Relaxed point defects in NaAgLa4O8 (Pmna)

Each is one defect in a periodic cell, named by the atoms that it adds and removes. Nearby atoms may have rearranged, and its site needn't be the most stable one. Unless it was free, the lattice is the bulk crystal's, which may come from another functional.

La in place of one O atom (Ag8La33Na8O63, charge +5), loosely relaxed in r2SCAN:
112
Lattice="0 11.7423 0 12.4444 0 0 0 5.8712 -11.7352" pbc="T T T"
La 1.836 8.846 -11.711
Na 0.037 11.765 -11.693
La 8.014 11.786 -11.728
O 6.298 10.359 -10.476
O 6.18 16.265 -10.527
O 3.013 7.309 -10.287
O 9.348 10.311 -10.281
O 3.082 13.182 -10.287
O 9.302 13.209 -10.322
O 3.049 16.127 -10.255
O 9.264 16.103 -10.318
O 9.201 7.346 -10.184
O 12.332 7.42 -10.245
O 6.098 7.603 -10.18
O 0.076 10.204 -10.19
O 3.134 10.263 -10.227
O 12.396 16.102 -10.246
O 12.378 13.301 -10.147
O 6.217 13.494 -10.147
La 10.639 5.818 -9.185
La 7.912 9.017 -8.99
La 1.855 5.82 -8.893
La 8.033 14.669 -8.875
Na 6.333 5.887 -8.838
La 4.228 8.766 -8.775
Ag 12.29 8.817 -8.807
La 1.843 11.734 -8.835
Na 5.909 11.766 -8.816
La 10.546 11.792 -8.832
La 4.298 14.693 -8.799
Ag 12.42 14.734 -8.78
O 6.288 4.218 -7.372
O 0.078 4.474 -7.391
O 11.835 7.426 -7.422
O 6.139 10.063 -7.426
O 12.365 10.243 -7.408
O 9.236 10.262 -7.353
O 3.059 13.223 -7.357
O 9.262 13.264 -7.371
O 12.371 13.358 -7.352
O 3.101 4.469 -7.3
O 9.502 4.931 -7.266
O 2.911 7.309 -7.301
O 3.045 10.32 -7.295
O 6.315 7.253 -7.14
O 6.154 13.142 -7.131
La 4.42 5.864 -5.885
Ag 6.235 8.797 -5.889
La 7.952 11.732 -5.894
Na 0.363 11.788 -5.885
La 4.319 11.764 -5.856
La 1.87 14.632 -5.88
Ag 6.185 14.658 -5.862
La 7.867 5.768 -5.752
La 11.264 5.827 -5.842
Na 1.629 5.867 -5.82
La 1.904 8.903 -5.802
La 10.656 9.207 -5.823
La 10.524 14.411 -5.814
O 9.544 7.256 -4.923
O 6.219 4.438 -4.561
O 6.188 10.326 -4.624
O 0.108 7.405 -4.484
O 0.044 4.431 -4.367
O 3.077 4.441 -4.423
O 9.432 4.402 -4.39
O 3.135 7.297 -4.436
O 6.315 7.506 -4.358
O 3.08 10.284 -4.359
O 9.264 10.316 -4.36
O 3.015 13.177 -4.424
O 9.239 13.158 -4.422
O 12.345 13.339 -4.399
O 12.415 10.25 -4.347
O 6.128 13.396 -4.342
Ag 12.402 2.974 -2.968
Ag 12.441 8.781 -2.989
La 8.034 8.867 -2.959
La 4.27 2.929 -2.928
La 8.029 2.943 -2.924
La 1.865 5.891 -2.852
Na 6.021 5.886 -2.898
La 4.313 8.826 -2.914
Na 6.131 11.741 -2.943
La 1.832 11.757 -2.909
La 10.531 11.773 -2.876
La 10.556 5.798 -2.691
O 12.342 1.544 -1.6
O 6.163 4.161 -1.577
O 12.411 7.348 -1.605
O 9.289 7.36 -1.585
O 6.222 10.02 -1.596
O 12.369 10.143 -1.551
O 3.016 1.491 -1.476
O 9.26 1.503 -1.462
O 12.343 4.346 -1.521
O 3.086 7.36 -1.474
O 9.277 10.312 -1.467
O 3.049 4.448 -1.429
O 9.267 4.431 -1.426
O 3.052 10.307 -1.443
O 6.126 1.389 -1.252
O 6.173 7.246 -1.212
La 10.531 8.823 -0.064
Na 0.256 11.756 -0.083
La 4.298 0.028 0
Ag 6.15 2.944 -0.014
La 10.525 2.92 -0.009
La 4.323 5.882 -0.002
La 1.855 8.795 -0.007
Ag 6.187 8.821 -0.005
La 7.995 11.739 -0.05

La in place of one O atom (Ag8La33Na8O63, charge +4, atomic moments summing to 0.9 μB), loosely relaxed in r2SCAN:
112
Lattice="0 11.7423 0 12.4444 0 0 0 5.8712 -11.7352" pbc="T T T"
La 4.285 5.903 -11.734
La 1.811 8.848 -11.713
Na 0.059 11.765 -11.688
La 8.027 11.793 -11.725
O 6.298 10.368 -10.487
O 6.182 16.277 -10.541
O 3 7.308 -10.286
O 12.32 7.422 -10.272
O 9.349 10.311 -10.282
O 3.083 13.18 -10.285
O 9.312 13.212 -10.319
O 3.046 16.124 -10.252
O 9.269 16.104 -10.331
O 12.396 16.12 -10.257
O 9.194 7.343 -10.19
O 6.088 7.615 -10.168
O 0.073 10.224 -10.187
O 3.126 10.26 -10.228
O 12.388 13.292 -10.165
O 6.225 13.509 -10.133
La 10.649 5.821 -9.188
La 7.919 9.019 -8.992
La 1.844 5.811 -8.89
La 8.057 14.68 -8.871
Na 6.344 5.887 -8.841
La 4.215 8.768 -8.773
Ag 12.278 8.816 -8.805
La 1.829 11.737 -8.834
Na 5.915 11.771 -8.816
La 10.569 11.793 -8.835
La 4.293 14.691 -8.794
Ag 12.423 14.737 -8.776
O 6.285 4.208 -7.379
O 0.108 4.496 -7.362
O 11.776 7.414 -7.423
O 6.139 10.053 -7.438
O 9.239 10.258 -7.355
O 12.369 10.253 -7.395
O 3.048 13.229 -7.353
O 9.261 13.255 -7.372
O 3.109 4.472 -7.302
O 9.481 4.908 -7.287
O 2.904 7.312 -7.301
O 3.043 10.325 -7.291
O 12.359 13.333 -7.344
O 6.321 7.243 -7.131
O 6.143 13.132 -7.116
La 4.417 5.867 -5.882
Ag 6.234 8.797 -5.891
La 7.958 11.727 -5.897
Na 0.393 11.786 -5.889
La 1.848 14.644 -5.876
Ag 6.184 14.658 -5.859
La 7.879 5.767 -5.752
La 11.255 5.819 -5.831
Na 1.622 5.871 -5.825
La 1.891 8.904 -5.792
La 10.677 9.208 -5.819
La 4.306 11.77 -5.85
La 10.547 14.392 -5.818
O 9.526 7.272 -4.889
O 6.232 4.448 -4.57
O 6.185 10.335 -4.637
O 0.137 7.387 -4.528
O 3.095 4.439 -4.424
O 9.445 4.401 -4.391
O 0.093 4.46 -4.379
O 3.145 7.298 -4.435
O 6.312 7.514 -4.353
O 3.075 10.285 -4.354
O 9.263 10.318 -4.366
O 12.407 10.279 -4.36
O 3 13.177 -4.42
O 9.234 13.158 -4.426
O 12.332 13.324 -4.422
O 6.12 13.408 -4.329
Ag 12.4 2.974 -2.968
Ag 12.442 8.778 -2.994
La 8.056 8.856 -2.972
La 4.257 2.925 -2.925
La 8.041 2.947 -2.929
La 1.846 5.892 -2.86
Na 6.026 5.885 -2.897
La 4.308 8.825 -2.909
Na 6.144 11.738 -2.944
La 1.805 11.751 -2.904
La 10.554 11.772 -2.88
La 10.581 5.801 -2.671
O 12.33 1.521 -1.585
O 6.156 4.147 -1.588
O 12.405 7.323 -1.591
O 9.292 7.36 -1.578
O 6.226 10.003 -1.609
O 3.004 1.491 -1.474
O 9.258 1.504 -1.469
O 12.332 4.356 -1.494
O 3.079 7.361 -1.473
O 12.37 10.157 -1.527
O 9.281 10.31 -1.477
O 3.038 4.447 -1.431
O 9.262 4.434 -1.428
O 3.049 10.308 -1.44
O 6.116 1.376 -1.239
O 6.168 7.232 -1.196
La 10.558 8.826 -0.07
La 8.002 11.735 -0.06
Na 0.273 11.759 -0.075
Ag 6.147 2.943 -0.014
La 10.539 2.917 -0.016
La 4.31 5.88 -0.005
La 1.836 8.794 -0.007
Ag 6.189 8.82 -0.005

La in place of one Na atom (Ag8La33Na7O64, charge +2), loosely relaxed in r2SCAN:
112
Lattice="0 11.7423 0 12.4444 0 0 0 5.8712 -11.7352" pbc="T T T"
La 1.9 9.053 -11.693
La 10.498 14.737 -11.689
O 6.348 10.374 -10.528
O 6.014 16.267 -10.532
O 12.315 7.521 -10.379
O 12.428 13.446 -10.371
O 2.88 7.25 -10.304
O 9.231 7.297 -10.294
O 9.427 10.242 -10.278
O 3.161 13.138 -10.301
O 9.356 13.156 -10.251
O 2.869 16.118 -10.277
O 9.197 16.126 -10.253
O 6.126 7.588 -10.156
O 3.238 10.267 -10.245
O 6.222 13.476 -10.156
O 0.126 10.345 -10.066
O 12.296 16.26 -10.091
La 4.344 14.724 -8.857
Na 6.307 5.866 -8.8
La 10.5 5.907 -8.846
La 4.332 8.763 -8.776
Ag 12.434 8.793 -8.817
La 8.095 8.853 -8.825
La 1.918 11.746 -8.788
Na 6.199 11.74 -8.812
La 10.604 11.738 -8.796
Ag 0.009 14.693 -8.823
La 8.115 14.631 -8.745
La 1.869 5.835 -8.568
O 12.399 7.251 -7.553
O 0.073 13.147 -7.582
O 6.276 4.131 -7.462
O 6.185 10.002 -7.465
O 9.306 7.384 -7.358
O 3.178 13.254 -7.373
O 0.123 4.192 -7.263
O 9.398 4.442 -7.324
O 3.205 4.455 -7.294
O 3.112 7.359 -7.302
O 0.008 10.039 -7.275
O 3.113 10.306 -7.339
O 9.34 10.335 -7.335
O 9.414 13.233 -7.322
O 6.205 7.219 -7.073
O 6.299 13.094 -7.083
La 1.955 2.935 -5.868
La 8.121 5.855 -5.882
La 1.868 8.809 -5.871
Ag 6.212 8.806 -5.869
La 10.531 8.804 -5.872
La 4.42 11.726 -5.929
La 8.124 11.756 -5.859
Na 12.293 11.751 -5.893
Ag 6.263 14.677 -5.87
La 10.618 14.678 -5.871
La 4.416 5.89 -5.81
Na 12.298 5.864 -5.845
O 6.298 4.52 -4.657
O 6.212 10.394 -4.667
O 0.008 7.576 -4.465
O 0.123 13.424 -4.477
O 3.179 4.359 -4.364
O 9.413 4.38 -4.421
O 3.109 7.311 -4.399
O 9.337 7.277 -4.407
O 9.308 10.226 -4.384
O 3.114 10.256 -4.437
O 3.208 13.159 -4.445
O 9.4 13.17 -4.418
O 6.178 7.61 -4.274
O 6.275 13.481 -4.278
O 0.075 4.469 -4.155
O 12.402 10.363 -4.186
La 1.87 11.781 -3.172
La 8.115 2.981 -2.999
La 4.332 8.852 -2.961
Ag 0.01 2.922 -2.916
La 4.346 2.889 -2.88
La 1.92 5.867 -2.948
Na 6.195 5.871 -2.927
La 10.604 5.875 -2.945
La 8.09 8.759 -2.917
Ag 12.433 8.82 -2.923
Na 6.307 11.747 -2.938
La 10.499 11.704 -2.895
O 12.296 1.353 -1.651
O 0.124 7.269 -1.673
O 6.228 4.136 -1.583
O 6.125 10.025 -1.582
O 2.871 1.495 -1.459
O 9.196 1.486 -1.49
O 9.357 4.456 -1.492
O 3.236 7.348 -1.49
O 9.423 7.371 -1.465
O 12.431 4.168 -1.367
O 3.165 4.476 -1.436
O 12.312 10.092 -1.362
O 9.228 10.315 -1.447
O 2.877 10.364 -1.434
O 6.011 1.345 -1.205
O 6.344 7.238 -1.212
La 10.5 2.874 -0.054
La 4.268 -0.001 0
Ag 6.19 2.927 -0.002
La 4.481 5.873 0.001
La 8.154 5.869 -0.003
Na 12.136 5.871 -0.002
La 1.897 8.562 -0.043
Ag 6.188 8.814 -0.002
La 0.789 11.742 -0.003
La 7.991 11.742 -0.002

La in place of one Na atom (Ag8La33Na7O64, charge +1, atomic moments summing to 0.9 μB), loosely relaxed in r2SCAN:
112
Lattice="0 11.7423 0 12.4444 0 0 0 5.8712 -11.7352" pbc="T T T"
La 1.88 9.069 -11.686
La 10.513 14.751 -11.673
O 6.365 10.381 -10.537
O 5.995 16.275 -10.541
O 12.305 7.536 -10.404
O 12.433 13.435 -10.399
O 2.883 7.256 -10.294
O 9.227 7.297 -10.299
O 9.445 10.241 -10.285
O 3.165 13.137 -10.303
O 2.85 16.115 -10.278
O 6.13 7.596 -10.151
O 3.248 10.269 -10.247
O 9.357 13.158 -10.243
O 9.174 16.128 -10.248
O 0.149 10.38 -10.06
O 6.222 13.484 -10.148
O 12.245 16.3 -10.104
La 10.507 5.912 -8.85
La 4.331 14.732 -8.864
Na 6.316 5.867 -8.801
La 4.32 8.756 -8.774
Ag 12.437 8.802 -8.816
La 8.107 8.862 -8.834
Na 6.183 11.74 -8.812
La 10.629 11.745 -8.795
La 1.906 11.754 -8.784
Ag 0.013 14.697 -8.824
La 8.122 14.628 -8.736
La 1.846 5.833 -8.557
O 12.393 7.24 -7.552
O 0.081 13.122 -7.566
O 6.277 4.123 -7.469
O 6.19 9.992 -7.475
O 9.302 7.393 -7.357
O 3.187 13.26 -7.371
O 9.403 4.445 -7.324
O 3.207 4.462 -7.297
O 3.103 7.358 -7.297
O 0.005 10.044 -7.252
O 3.112 10.305 -7.34
O 9.346 10.34 -7.34
O 9.424 13.238 -7.318
O 0.138 4.206 -7.233
O 6.203 7.209 -7.062
O 6.309 13.084 -7.072
La 1.936 2.935 -5.868
Ag 6.265 2.935 -5.87
La 10.65 2.936 -5.87
La 8.136 5.857 -5.88
La 1.852 8.808 -5.87
Ag 6.216 8.807 -5.87
La 10.543 8.805 -5.873
La 4.413 11.724 -5.93
Na 12.281 11.742 -5.889
La 8.139 11.755 -5.861
La 4.409 5.89 -5.809
Na 12.285 5.872 -5.85
O 6.308 4.53 -4.668
O 6.21 10.405 -4.678
O 0.005 7.571 -4.488
O 0.138 13.408 -4.505
O 3.188 4.353 -4.365
O 9.423 4.378 -4.423
O 3.109 7.309 -4.397
O 9.344 7.273 -4.402
O 9.306 10.218 -4.385
O 3.105 10.255 -4.441
O 3.209 13.151 -4.441
O 9.405 13.168 -4.417
O 6.186 7.621 -4.265
O 6.277 13.49 -4.271
O 0.083 4.493 -4.172
O 12.395 10.373 -4.187
La 1.848 11.781 -3.182
La 8.123 2.986 -3.006
La 1.905 5.858 -2.953
La 4.321 8.856 -2.963
Ag 0.014 2.917 -2.915
La 4.333 2.881 -2.874
Na 6.182 5.872 -2.927
La 10.631 5.87 -2.947
La 8.104 8.751 -2.911
Ag 12.437 8.811 -2.922
Na 6.318 11.747 -2.938
La 10.508 11.701 -2.889
O 0.149 7.234 -1.679
O 12.247 1.312 -1.636
O 6.227 4.128 -1.591
O 6.13 10.017 -1.589
O 2.851 1.497 -1.458
O 9.174 1.485 -1.494
O 9.361 4.455 -1.5
O 3.248 7.344 -1.491
O 9.442 7.373 -1.459
O 3.168 4.476 -1.434
O 9.225 10.316 -1.444
O 2.882 10.356 -1.443
O 12.436 4.179 -1.34
O 12.304 10.077 -1.335
O 5.993 1.338 -1.198
O 6.362 7.233 -1.203
La 10.516 2.861 -0.07
La 1.88 8.543 -0.052
Ag 6.191 2.927 -0.003
La 4.482 5.872 0
La 8.174 5.87 -0.004
Na 12.11 5.871 -0.002
Ag 6.19 8.815 -0.001
La 0.789 11.742 -0.002
La 4.247 11.741 -0.001
La 7.988 11.741 -0.003
